Relaxed structures: In0.5Ga0.5As/Al0.25Ga0.75As0.625Sb0.375 on InP(001)

Each layer is strained to the substrate's lattice, and an alloy is one quasirandom cell.

A superlattice of the two layers (Al7As39Ga29In12Sb9), relaxed in r2SCAN:
96
Lattice="8.3226 0 0 0 8.3226 0 0 0 34.8826" pbc="T T T"
Ga 0.009 4.199 0.63
Ga 4.149 4.193 0.63
Ga 4.17 8.292 0.677
In 8.304 8.294 0.724
As 2.081 4.178 1.978
As 6.237 4.254 2.008
As 2.197 8.317 2.109
As 6.116 8.226 2.175
In 2.127 2.128 3.601
In 6.202 2.128 3.582
In 2.117 6.203 3.62
Ga 6.195 6.189 3.556
As 8.196 6.234 4.98
As 8.321 2.076 5.099
As 4.281 6.129 5.107
As 4.171 2.193 5.226
Ga 4.207 4.199 6.626
In 8.284 4.194 6.612
In 4.203 8.287 6.621
In 8.274 8.278 6.615
As 2.187 4.265 8.022
As 6.14 4.16 8.139
As 2.077 8.212 8.14
As 6.239 0.005 8.258
In 2.118 2.116 9.543
Ga 2.122 6.197 9.53
Ga 6.21 6.206 9.54
Ga 6.202 2.12 9.561
As 0.001 6.126 10.834
As 8.215 2.197 10.949
As 4.171 6.231 10.955
As 4.269 2.082 11.071
In 8.29 8.285 12.325
Ga 4.207 4.195 12.385
Ga 8.276 4.203 12.36
Ga 4.206 8.279 12.373
As 2.074 4.166 13.649
As 2.174 8.319 13.725
As 6.247 4.272 13.824
As 6.162 8.207 13.858
In 2.098 2.106 15.25
In 6.226 2.077 15.297
In 2.095 6.218 15.26
Ga 6.228 6.244 15.332
As 0.021 2.062 16.837
As 4.23 6.242 16.791
As 8.255 6.259 16.759
As 4.141 2.081 16.874
Ga 8.31 4.179 18.121
Ga 4.178 4.185 18.166
Ga 0.06 8.303 18.203
Al 4.083 8.303 18.187
As 2.081 8.292 19.642
Sb 2.071 4.189 19.686
Sb 6.257 4.171 19.728
Sb 6.236 8.31 19.712
Ga 2.077 1.97 21.107
Ga 2.077 6.352 21.179
Al 6.244 2.071 21.282
Al 6.246 6.25 21.322
As 0.049 2.049 22.553
As 4.113 2.045 22.554
As 0.043 6.277 22.619
As 4.12 6.273 22.619
Ga 0.113 4.134 23.905
Ga 4.052 4.131 23.909
Ga 0.019 0.033 23.998
Al 4.142 0.027 23.994
As 6.242 0.05 25.346
As 2.08 0.034 25.364
As 2.079 4.123 25.367
Sb 6.247 4.137 25.373
Ga 2.077 6.243 26.649
Ga 2.075 2.067 26.806
Ga 6.245 6.373 26.753
Ga 6.247 1.973 26.898
As 4.124 2.026 28.231
Sb 4.121 6.284 28.249
As 0.035 2.032 28.251
Sb 0.039 6.273 28.262
Ga 4.158 4.049 29.613
Ga 0.001 4.047 29.656
Ga 0.123 0.098 29.792
Al 4.03 0.115 29.791
Sb 6.247 0.043 31.234
Sb 2.1 4.118 31.204
Sb 6.22 4.117 31.195
As 2.08 0.06 31.306
Ga 2.095 6.308 32.674
Ga 2.094 2.033 32.798
Al 6.23 6.232 32.753
Al 6.231 2.093 32.85
As 0.017 6.178 34.044
As 0.001 2.155 34.145
As 4.145 6.262 34.111
As 4.161 2.064 34.206
